Relaxed structures from a DFT study of interstitial B at the Lomer edge dislocation in Si (Fd-3m)

They can include metastable forms and reference structures, such as a clean host or a free molecule. Learned potentials proposed many of the starting structures, and made any amorphous part.

The defect in the dipole's cell (BSi560, net moment 1 μB), relaxed in r2SCAN:
561
Lattice="19.118 -19.3038 -1.9265 19.1181 19.3038 1.9234 0 0 15.3992" pbc="T T T"
Si 19.225 -17.234 -0.005
Si 21.235 -15.856 -0.003
Si 17.426 -15.812 -0.008
Si 15.893 -11.677 -0.004
Si 19.631 -11.73 -0.003
Si 23.466 -11.731 -0.001
Si 12.125 -11.559 -0.004
Si 25.441 -10.369 0
Si 10.193 -10.294 -0.002
Si 14.047 -10.293 -0.003
Si 17.781 -10.316 -0.003
Si 21.55 -10.339 -0.002
Si 8.274 -6.474 -0.002
Si 12.11 -6.473 -0.003
Si 15.814 -6.311 -0.003
Si 19.508 -6.196 -0.004
Si 23.36 -6.177 -0.006
Si 27.288 -6.069 -0.012
Si 31.262 -6 0.027
Si 10.192 -5.237 -0.002
Si 6.495 -5.022 -0.002
Si 13.89 -5.022 -0.002
Si 17.56 -4.813 -0.002
Si 21.364 -4.805 -0.001
Si 25.234 -4.744 -0.002
Si 33.36 -4.714 0.002
Si 29.226 -4.613 -0.022
Si 9.008 -1.242 -0.002
Si 11.386 -1.242 -0.001
Si 5.432 -0.76 -0.002
Si 14.966 -0.759 -0.002
Si 1.579 -0.698 -0.006
Si 18.829 -0.703 -0.002
Si 22.692 -0.662 -0.003
Si 35.971 -0.643 -0.02
Si 26.621 -0.546 -0.002
B 30.296 -2.222 1.798
Si 18.888 -18.577 1.923
Si 17.597 -14.466 1.921
Si 21.404 -14.488 1.923
Si 19.544 -13.093 1.923
Si 23.4 -13.13 1.925
Si 15.831 -12.988 1.922
Si 10.192 -9.014 1.923
Si 14.044 -9.01 1.922
Si 17.775 -8.982 1.923
Si 21.539 -8.953 1.924
Si 25.43 -8.94 1.928
Si 29.301 -8.917 1.928
Si 8.262 -7.748 1.923
Si 12.121 -7.746 1.923
Si 15.886 -7.622 1.923
Si 19.615 -7.559 1.924
Si 23.452 -7.568 1.927
Si 27.348 -7.492 1.936
Si 10.195 -3.992 1.924
Si 6.599 -3.723 1.924
Si 13.793 -3.722 1.924
Si 17.352 -3.459 1.924
Si 21.132 -3.443 1.926
Si 24.965 -3.374 1.932
Si 33.686 -3.342 1.925
Si 8.513 -2.475 1.924
Si 11.879 -2.475 1.925
Si 5.016 -2.092 1.924
Si 15.379 -2.092 1.924
Si 19.147 -2.048 1.925
Si 22.942 -2.021 1.927
Si 35.712 -2.002 1.912
Si 26.777 -1.922 1.932
Si 32.11 -1.637 1.879
Si 7.95 1.903 1.925
Si 12.446 1.903 1.925
Si 3.957 2.031 1.924
Si 16.442 2.03 1.925
Si 20.298 2.062 1.925
Si 24.096 2.103 1.925
Si 34.571 2.142 1.906
Si 27.641 2.458 1.919
Si 31.016 2.488 1.92
Si 10.197 3.121 1.926
Si 6.057 3.352 1.925
Si 14.339 3.352 1.926
Si 18.283 3.445 1.925
Si 22.111 3.465 1.925
Si 25.714 3.706 1.922
Si 32.94 3.731 1.917
Si 29.317 3.99 1.921
Si 8.257 7.492 1.927
Si 12.129 7.497 1.927
Si 16.034 7.581 1.926
Si 19.878 7.568 1.924
Si 23.616 7.619 1.923
Si 27.381 7.743 1.922
Si 10.19 8.939 1.929
Si 14.055 8.949 1.927
Si 17.956 8.964 1.925
Si 21.727 8.983 1.923
Si 25.458 9.008 1.922
Si 23.687 12.992 1.921
Si 16.12 13.146 1.922
Si 19.988 13.11 1.92
Si 18.132 14.506 1.922
Si 21.941 14.491 1.922
Si 28.758 -3.321 1.969
Si 21.232 -15.857 3.849
Si 15.892 -11.677 3.848
Si 19.63 -11.731 3.848
Si 12.124 -11.559 3.846
Si 10.192 -10.294 3.848
Si 14.046 -10.293 3.848
Si 17.78 -10.316 3.849
Si 8.273 -6.474 3.849
Si 12.109 -6.473 3.849
Si 15.813 -6.311 3.85
Si 31.25 -6.007 3.832
Si 10.191 -5.236 3.849
Si 6.493 -5.022 3.849
Si 13.888 -5.022 3.849
Si 17.558 -4.812 3.85
Si 33.344 -4.719 3.844
Si 9.006 -1.242 3.849
Si 35.96 -0.649 3.849
Si 28.133 1.204 3.832
Si 30.525 1.242 3.834
Si 21.924 4.82 3.85
Si 25.614 5.013 3.845
Si 33.023 5.028 3.845
Si 29.313 5.235 3.845
Si 19.974 6.201 3.849
Si 23.685 6.304 3.846
Si 27.392 6.468 3.847
Si 31.234 6.47 3.845
Si 21.727 10.32 3.847
Si 25.458 10.292 3.847
Si 17.957 10.355 3.849
Si 16.04 11.745 3.849
Si 19.884 11.745 3.847
Si 23.616 11.681 3.847
Si 22.162 15.844 3.847
Si 18.391 15.871 3.845
Si 20.374 17.262 3.846
Si 19.221 -17.236 3.85
Si 17.426 -15.81 3.854
Si 23.465 -11.731 3.851
Si 25.44 -10.37 3.856
Si 21.549 -10.34 3.85
Si 19.505 -6.196 3.852
Si 23.354 -6.178 3.86
Si 27.267 -6.097 3.9
Si 21.36 -4.806 3.853
Si 25.228 -4.752 3.864
Si 29.191 -4.658 3.9
Si 11.385 -1.242 3.85
Si 5.429 -0.759 3.851
Si 14.965 -0.758 3.85
Si 1.574 -0.698 3.851
Si 18.827 -0.703 3.852
Si 22.689 -0.661 3.856
Si 26.611 -0.545 3.86
Si 32.11 -0.437 3.901
Si 7.558 0.553 3.851
Si 12.835 0.553 3.851
Si 3.628 0.679 3.851
Si 16.77 0.677 3.851
Si 20.636 0.719 3.852
Si 24.499 0.773 3.856
Si 34.197 0.838 3.864
Si 10.196 4.582 3.851
Si 6.176 4.749 3.851
Si 14.215 4.75 3.851
Si 18.107 4.816 3.85
Si 8.235 6.045 3.852
Si 12.155 6.048 3.852
Si 16.106 6.178 3.851
Si 14.055 10.385 3.851
Si 12.122 11.831 3.854
Si 31.595 -1.884 5.74
Si 18.863 -18.585 5.77
Si 17.596 -14.464 5.777
Si 21.402 -14.488 5.774
Si 19.544 -13.092 5.775
Si 23.399 -13.13 5.777
Si 15.827 -12.99 5.771
Si 10.191 -9.014 5.773
Si 14.043 -9.01 5.773
Si 17.773 -8.982 5.774
Si 21.538 -8.954 5.778
Si 25.42 -8.956 5.795
Si 29.304 -8.915 5.777
Si 8.261 -7.748 5.774
Si 12.12 -7.747 5.774
Si 15.884 -7.622 5.774
Si 19.614 -7.561 5.777
Si 23.45 -7.574 5.784
Si 27.333 -7.518 5.808
Si 10.193 -3.99 5.774
Si 6.587 -3.721 5.774
Si 13.8 -3.72 5.774
Si 17.376 -3.456 5.775
Si 21.195 -3.433 5.777
Si 25.133 -3.341 5.78
Si 33.483 -3.33 5.769
Si 29.287 -3.108 5.757
Si 8.506 -2.474 5.774
Si 11.881 -2.475 5.775
Si 4.996 -2.093 5.774
Si 15.392 -2.092 5.774
Si 19.182 -2.047 5.776
Si 23.033 -2.016 5.778
Si 35.591 -2.008 5.767
Si 27.029 -1.897 5.776
Si 7.948 1.903 5.776
Si 12.445 1.903 5.776
Si 3.954 2.031 5.776
Si 16.442 2.03 5.776
Si 20.296 2.062 5.777
Si 24.09 2.104 5.78
Si 34.57 2.143 5.79
Si 27.631 2.454 5.756
Si 31.006 2.476 5.765
Si 10.196 3.121 5.777
Si 6.055 3.352 5.776
Si 14.338 3.352 5.777
Si 18.282 3.446 5.776
Si 22.108 3.467 5.777
Si 25.709 3.707 5.767
Si 32.93 3.724 5.768
Si 29.311 3.983 5.766
Si 8.256 7.491 5.778
Si 12.129 7.496 5.777
Si 16.034 7.581 5.776
Si 19.878 7.568 5.774
Si 23.616 7.618 5.771
Si 27.38 7.743 5.772
Si 10.189 8.937 5.78
Si 14.055 8.949 5.776
Si 17.955 8.964 5.774
Si 21.727 8.983 5.772
Si 25.458 9.008 5.772
Si 23.686 12.992 5.773
Si 16.113 13.147 5.774
Si 19.985 13.11 5.774
Si 18.128 14.507 5.77
Si 21.939 14.491 5.772
Si 19.21 -17.241 7.694
Si 21.224 -15.861 7.696
Si 17.403 -15.831 7.69
Si 15.89 -11.677 7.696
Si 19.634 -11.724 7.696
Si 23.463 -11.735 7.706
Si 12.121 -11.561 7.696
Si 25.437 -10.377 7.715
Si 14.043 -10.295 7.697
Si 17.779 -10.317 7.698
Si 21.552 -10.338 7.701
Si 8.274 -6.473 7.699
Si 12.111 -6.471 7.698
Si 15.82 -6.309 7.699
Si 19.52 -6.191 7.7
Si 23.385 -6.164 7.703
Si 27.34 -6.029 7.704
Si 31.272 -6.017 7.697
Si 10.192 -5.236 7.699
Si 6.492 -5.022 7.699
Si 13.893 -5.021 7.699
Si 17.569 -4.812 7.699
Si 21.383 -4.803 7.701
Si 25.275 -4.737 7.704
Si 33.342 -4.728 7.695
Si 29.307 -4.557 7.697
Si 9.004 -1.241 7.699
Si 11.384 -1.241 7.7
Si 5.419 -0.761 7.7
Si 14.97 -0.759 7.7
Si 1.552 -0.703 7.698
Si 18.838 -0.704 7.701
Si 22.71 -0.662 7.703
Si 35.918 -0.658 7.693
Si 26.655 -0.544 7.701
Si 31.971 -0.541 7.68
Si 7.552 0.551 7.7
Si 12.838 0.552 7.7
Si 3.615 0.675 7.699
Si 16.776 0.676 7.7
Si 20.647 0.717 7.701
Si 24.521 0.767 7.701
Si 34.113 0.777 7.686
Si 28.125 1.237 7.693
Si 30.509 1.244 7.692
Si 10.196 4.583 7.702
Si 6.176 4.749 7.702
Si 14.215 4.751 7.701
Si 18.106 4.817 7.701
Si 21.923 4.821 7.701
Si 25.613 5.012 7.693
Si 33.017 5.026 7.693
Si 29.31 5.23 7.692
Si 8.234 6.046 7.704
Si 12.155 6.048 7.702
Si 16.106 6.179 7.701
Si 19.973 6.202 7.7
Si 23.685 6.304 7.696
Si 27.391 6.467 7.696
Si 31.23 6.469 7.693
Si 21.728 10.317 7.698
Si 25.458 10.291 7.698
Si 14.051 10.39 7.697
Si 17.957 10.354 7.699
Si 16.041 11.744 7.698
Si 19.885 11.742 7.698
Si 23.616 11.68 7.698
Si 12.121 11.847 7.692
Si 22.129 15.847 7.697
Si 18.308 15.875 7.696
Si 20.325 17.259 7.696
Si 18.865 -18.583 9.619
Si 17.602 -14.458 9.6
Si 21.401 -14.491 9.62
Si 19.547 -13.09 9.612
Si 23.397 -13.137 9.625
Si 15.828 -12.989 9.618
Si 10.192 -9.014 9.622
Si 14.045 -9.01 9.621
Si 17.778 -8.981 9.622
Si 21.548 -8.948 9.624
Si 25.445 -8.926 9.629
Si 29.312 -8.91 9.628
Si 8.262 -7.748 9.623
Si 12.122 -7.746 9.623
Si 15.888 -7.622 9.622
Si 19.621 -7.558 9.623
Si 23.463 -7.563 9.627
Si 27.372 -7.469 9.633
Si 10.194 -3.99 9.623
Si 6.586 -3.721 9.623
Si 13.802 -3.72 9.623
Si 17.381 -3.456 9.624
Si 21.205 -3.432 9.625
Si 25.153 -3.338 9.627
Si 33.471 -3.332 9.621
Si 29.311 -3.099 9.628
Si 8.506 -2.474 9.623
Si 11.882 -2.475 9.624
Si 4.993 -2.095 9.624
Si 15.396 -2.093 9.624
Si 19.189 -2.048 9.625
Si 23.046 -2.017 9.626
Si 35.58 -2.012 9.618
Si 27.05 -1.891 9.627
Si 31.576 -1.884 9.615
Si 7.946 1.902 9.625
Si 12.447 1.903 9.625
Si 3.948 2.028 9.624
Si 16.444 2.029 9.625
Si 20.301 2.061 9.625
Si 24.1 2.1 9.625
Si 34.533 2.11 9.608
Si 27.627 2.47 9.621
Si 31.006 2.475 9.62
Si 10.196 3.12 9.626
Si 6.052 3.35 9.625
Si 14.34 3.352 9.626
Si 18.284 3.446 9.625
Si 22.113 3.463 9.625
Si 25.705 3.716 9.622
Si 32.926 3.724 9.617
Si 29.314 3.987 9.62
Si 8.258 7.493 9.629
Si 12.13 7.497 9.627
Si 16.033 7.584 9.625
Si 19.878 7.568 9.624
Si 23.617 7.615 9.623
Si 27.38 7.741 9.622
Si 10.194 8.941 9.63
Si 14.054 8.953 9.624
Si 17.955 8.964 9.624
Si 21.729 8.981 9.623
Si 25.458 9.006 9.622
Si 29.309 9.009 9.621
Si 23.684 12.994 9.622
Si 16.115 13.147 9.622
Si 19.982 13.111 9.622
Si 18.12 14.504 9.621
Si 21.934 14.49 9.622
Si 19.225 -17.234 11.539
Si 21.235 -15.858 11.545
Si 17.441 -15.795 11.521
Si 15.893 -11.677 11.543
Si 19.631 -11.731 11.542
Si 23.466 -11.732 11.545
Si 12.124 -11.559 11.545
Si 25.442 -10.37 11.546
Si 10.193 -10.295 11.547
Si 14.046 -10.294 11.545
Si 17.781 -10.317 11.545
Si 21.55 -10.341 11.545
Si 8.274 -6.473 11.548
Si 12.112 -6.471 11.547
Si 15.82 -6.309 11.547
Si 19.521 -6.192 11.548
Si 10.193 -5.236 11.548
Si 6.493 -5.022 11.548
Si 13.894 -5.022 11.548
Si 17.57 -4.813 11.548
Si 21.384 -4.803 11.55
Si 33.346 -4.726 11.55
Si 9.005 -1.241 11.548
Si 11.385 -1.241 11.549
Si 5.42 -0.761 11.548
Si 14.971 -0.759 11.548
Si 1.554 -0.702 11.546
Si 18.839 -0.704 11.549
Si 22.712 -0.662 11.549
Si 35.922 -0.655 11.54
Si 31.98 -0.532 11.54
Si 7.553 0.551 11.549
Si 12.838 0.552 11.549
Si 3.616 0.675 11.548
Si 16.777 0.675 11.549
Si 20.648 0.717 11.549
Si 34.12 0.784 11.533
Si 28.128 1.238 11.549
Si 6.177 4.749 11.55
Si 18.106 4.818 11.549
Si 21.924 4.82 11.548
Si 33.017 5.027 11.541
Si 29.311 5.229 11.548
Si 19.974 6.201 11.548
Si 23.686 6.303 11.549
Si 27.392 6.466 11.547
Si 31.23 6.469 11.544
Si 21.728 10.318 11.547
Si 25.458 10.291 11.547
Si 17.957 10.355 11.549
Si 16.041 11.745 11.549
Si 19.885 11.743 11.547
Si 23.616 11.68 11.546
Si 22.124 15.847 11.547
Si 18.301 15.874 11.546
Si 20.318 17.257 11.546
Si 23.387 -6.162 11.55
Si 27.346 -6.021 11.56
Si 31.276 -6.013 11.556
Si 25.277 -4.735 11.553
Si 29.314 -4.547 11.569
Si 26.658 -0.542 11.552
Si 24.523 0.768 11.551
Si 30.513 1.247 11.551
Si 10.197 4.582 11.551
Si 14.216 4.751 11.55
Si 25.614 5.011 11.552
Si 8.237 6.046 11.552
Si 12.156 6.049 11.552
Si 16.105 6.181 11.55
Si 14.056 10.387 11.551
Si 12.13 11.841 11.554
Si 34.594 2.166 13.415
Si 18.895 -18.575 13.465
Si 17.6 -14.463 13.463
Si 21.405 -14.488 13.47
Si 19.545 -13.092 13.469
Si 23.401 -13.13 13.472
Si 15.832 -12.987 13.469
Si 10.193 -9.014 13.472
Si 14.045 -9.011 13.47
Si 17.775 -8.984 13.47
Si 21.539 -8.955 13.469
Si 25.429 -8.943 13.469
Si 29.309 -8.91 13.48
Si 8.263 -7.748 13.472
Si 12.122 -7.747 13.471
Si 15.886 -7.623 13.471
Si 19.615 -7.561 13.471
Si 23.452 -7.572 13.469
Si 27.348 -7.497 13.465
Si 10.195 -3.99 13.473
Si 6.589 -3.721 13.473
Si 13.802 -3.721 13.472
Si 17.378 -3.456 13.473
Si 21.198 -3.433 13.474
Si 25.14 -3.339 13.476
Si 33.492 -3.324 13.472
Si 29.307 -3.079 13.506
Si 8.508 -2.474 13.473
Si 11.882 -2.475 13.473
Si 4.998 -2.093 13.473
Si 15.393 -2.093 13.473
Si 19.184 -2.048 13.474
Si 23.036 -2.015 13.474
Si 35.598 -2.005 13.467
Si 27.037 -1.892 13.479
Si 31.616 -1.861 13.483
Si 7.95 1.902 13.473
Si 12.447 1.903 13.474
Si 3.957 2.03 13.471
Si 16.443 2.03 13.474
Si 20.298 2.062 13.473
Si 24.094 2.103 13.473
Si 27.636 2.453 13.488
Si 31.014 2.479 13.479
Si 10.198 3.12 13.475
Si 6.057 3.351 13.474
Si 14.339 3.352 13.475
Si 18.283 3.446 13.474
Si 22.11 3.466 13.473
Si 25.713 3.706 13.478
Si 32.936 3.728 13.465
Si 29.315 3.983 13.475
Si 8.26 7.495 13.477
Si 12.13 7.498 13.477
Si 16.033 7.584 13.477
Si 19.878 7.567 13.473
Si 23.616 7.618 13.473
Si 27.381 7.742 13.471
Si 10.195 8.943 13.479
Si 14.054 8.954 13.478
Si 17.956 8.963 13.473
Si 21.728 8.982 13.472
Si 25.458 9.007 13.471
Si 23.685 12.993 13.471
Si 16.117 13.147 13.474
Si 19.983 13.111 13.471
Si 18.122 14.504 13.471
Si 21.935 14.49 13.472
Si 32.165 -0.399 15.302
Si 34.23 0.865 15.328
Si 7.559 0.553 15.398
Si 12.836 0.552 15.399
Si 3.631 0.678 15.397
Si 16.771 0.676 15.398
Si 20.637 0.719 15.397
Si 24.504 0.77 15.397
Si 28.145 1.199 15.409
Si 30.538 1.236 15.407
Si 10.197 4.583 15.4
Si 6.177 4.749 15.399
Si 14.216 4.751 15.4
Si 18.107 4.816 15.399
Si 21.925 4.82 15.399
Si 25.614 5.013 15.399
Si 33.024 5.029 15.39
Si 29.314 5.235 15.395
Si 8.236 6.046 15.4
Si 12.156 6.049 15.401
Si 16.107 6.179 15.4
Si 19.974 6.201 15.399
Si 23.685 6.304 15.398
Si 27.393 6.468 15.396
Si 31.235 6.471 15.394
Si 21.729 10.318 15.396
Si 25.459 10.291 15.396
Si 14.053 10.391 15.406
Si 17.959 10.353 15.398
Si 16.044 11.744 15.398
Si 19.886 11.742 15.396
Si 23.617 11.68 15.395
Si 12.126 11.853 15.415
Si 22.131 15.847 15.396
Si 18.312 15.875 15.395
Si 20.328 17.26 15.395
